Relaxed crystal structures

La3AlTe6 (Cmc21), relaxed in r2SCAN:
{"group": "Cmc2_1", "cell": {"a": 12.578, "b": 15.482, "c": 7.505}, "sites": [["La", "4a", 0, 0.0991, 0], ["La", "8b", 0.1811, 0.402, 0.1013], ["Al", "4a", 0, 0.2984, 0.6441], ["Te", "4a", 0, 0.2805, 0.2963], ["Te", "4a", 0, 0.4578, 0.7792], ["Te", "8b", 0.1626, 0.0334, 0.3001], ["Te", "8b", 0.1663, 0.2358, 0.8105]]}
